Relaxed structures: Ti2V2AlN3

The amount of S in Ti2V2AlN3 was varied, by putting it in place of one N atom (next to 6 Ti) in cells of 48 and 16 atoms. In each cell the atoms and the lattice relaxed.

Ti2V2AlN3 (P63/mmc), relaxed in HSEsol:
{"group": "P6_3/mmc", "cell": {"a": 2.9, "c": 22.551}, "sites": [["Al", "2c", "1/3", "2/3", 0.25], ["N", "2a", 0, 0, 0], ["N", "4f", "1/3", "2/3", 0.6083], ["Ti", "4f", "1/3", "2/3", 0.0564], ["V", "4e", 0, 0, 0.154]]}

S substituting for N (next to 6 Ti) in Ti2V2AlN3 (P63/mmc), 5.56% S, relaxed in r2SCAN:
{"group": "P-31m", "cell": {"a": 5.133, "c": 22.938}, "sites": [["Al", "6k", 0, 0.3357, 0.2527], ["N", "1b", 0, 0, 0.5], ["N", "2c", "1/3", "2/3", 0], ["N", "2d", "1/3", "2/3", 0.5], ["N", "6k", 0, 0.3234, 0.8869], ["N", "6k", 0, 0.3331, 0.6074], ["S", "1a", 0, 0, 0], ["Ti", "6k", 0, 0.3332, 0.4445], ["Ti", "6k", 0, 0.3603, 0.0618], ["V", "2e", 0, 0, 0.1576], ["V", "2e", 0, 0, 0.347], ["V", "4h", "1/3", "2/3", 0.158], ["V", "4h", "1/3", "2/3", 0.3473]]}

S substituting for N (next to 6 Ti) in Ti2V2AlN3 (P63/mmc), 5.56% S, relaxed in PBEsol:
{"group": "P-31m", "cell": {"a": 5.104, "c": 22.795}, "sites": [["Al", "6k", 0, 0.3353, 0.2527], ["N", "1b", 0, 0, 0.5], ["N", "2c", "1/3", "2/3", 0], ["N", "2d", "1/3", "2/3", 0.5], ["N", "6k", 0, 0.324, 0.8866], ["N", "6k", 0, 0.3332, 0.6078], ["S", "1a", 0, 0, 0], ["Ti", "6k", 0, 0.3333, 0.4446], ["Ti", "6k", 0, 0.3589, 0.0616], ["V", "2e", 0, 0, 0.1574], ["V", "2e", 0, 0, 0.3474], ["V", "4h", "1/3", "2/3", 0.1576], ["V", "4h", "1/3", "2/3", 0.3476]]}

S substituting for N (next to 6 Ti) in Ti2V2AlN3 (P63/mmc), 5.56% S, relaxed in HSEsol:
{"group": "P-31m", "cell": {"a": 5.07, "c": 22.654}, "sites": [["Al", "6k", 0, 0.3422, 0.2527], ["N", "1b", 0, 0, 0.5], ["N", "2c", "1/3", "2/3", 0], ["N", "2d", "1/3", "2/3", 0.5], ["N", "6k", 0, 0.3214, 0.887], ["N", "6k", 0, 0.332, 0.6073], ["S", "1a", 0, 0, 0], ["Ti", "6k", 0, 0.3333, 0.4442], ["Ti", "6k", 0, 0.3591, 0.0621], ["V", "2e", 0, 0, 0.1579], ["V", "2e", 0, 0, 0.3468], ["V", "4h", "1/3", "2/3", 0.1568], ["V", "4h", "1/3", "2/3", 0.348]]}

S substituting for N (next to 6 Ti) in Ti2V2AlN3 (P63/mmc), 16.7% S, relaxed in r2SCAN:
16
Lattice="2.9889 0 0 -1.4944 2.5884 0 0 0 23.4661" pbc="T T T"
S 0 0 0
Ti 0 1.726 1.81
N 1.494 0.863 2.913
V 0 0 3.933
Al 0 1.726 6.098
V 0 0 8.248
N 1.494 0.863 9.283
Ti 0 1.726 10.464
N 0 0 11.733
Ti 1.494 0.863 13.002
N 0 1.726 14.183
V 0 0 15.218
Al 1.494 0.863 17.368
V 0 0 19.533
N 0 1.726 20.553
Ti 1.494 0.863 21.656

S substituting for N (next to 6 Ti) in Ti2V2AlN3 (P63/mmc), 16.7% S, relaxed in PBEsol:
16
Lattice="2.9667 0 0 -1.4834 2.5692 0 0 0 23.3613" pbc="T T T"
S 0 0 0
Ti 0 1.713 1.8
N 1.483 0.856 2.914
V 0 0 3.918
Al 0 1.713 6.075
V 0 0 8.221
N 1.483 0.856 9.236
Ti 0 1.713 10.422
N 0 0 11.681
Ti 1.483 0.856 12.94
N 0 1.713 14.126
V 0 0 15.141
Al 1.483 0.856 17.286
V 0 0 19.444
N 0 1.713 20.447
Ti 1.483 0.856 21.562

S substituting for N (next to 6 Ti) in Ti2V2AlN3 (P63/mmc), 16.7% S, relaxed in HSE06:
16
Lattice="2.9737 0 0 -1.4869 2.5753 0 0 0 23.2878" pbc="T T T"
S 0 0 0
Ti 0 1.717 1.802
N 1.487 0.858 2.891
V 0 0 3.89
Al 0 1.717 6.053
V 0 0 8.19
N 1.487 0.858 9.218
Ti 0 1.717 10.373
N 0 0 11.644
Ti 1.487 0.858 12.915
N 0 1.717 14.07
V 0 0 15.098
Al 1.487 0.858 17.235
V 0 0 19.398
N 0 1.717 20.397
Ti 1.487 0.858 21.486

S substituting for N (next to 6 Ti) in Ti2V2AlN3 (P63/mmc), 16.7% S, relaxed in HSEsol:
16
Lattice="2.9523 0 0 -1.4761 2.5567 0 0 0 23.1577" pbc="T T T"
S 0 0 0
Ti 0 1.704 1.789
N 1.476 0.852 2.879
V 0 0 3.868
Al 0 1.704 6.019
V 0 0 8.146
N 1.476 0.852 9.164
Ti 0 1.704 10.317
N 0 0 11.579
Ti 1.476 0.852 12.841
N 0 1.704 13.994
V 0 0 15.012
Al 1.476 0.852 17.138
V 0 0 19.29
N 0 1.704 20.279
Ti 1.476 0.852 21.369
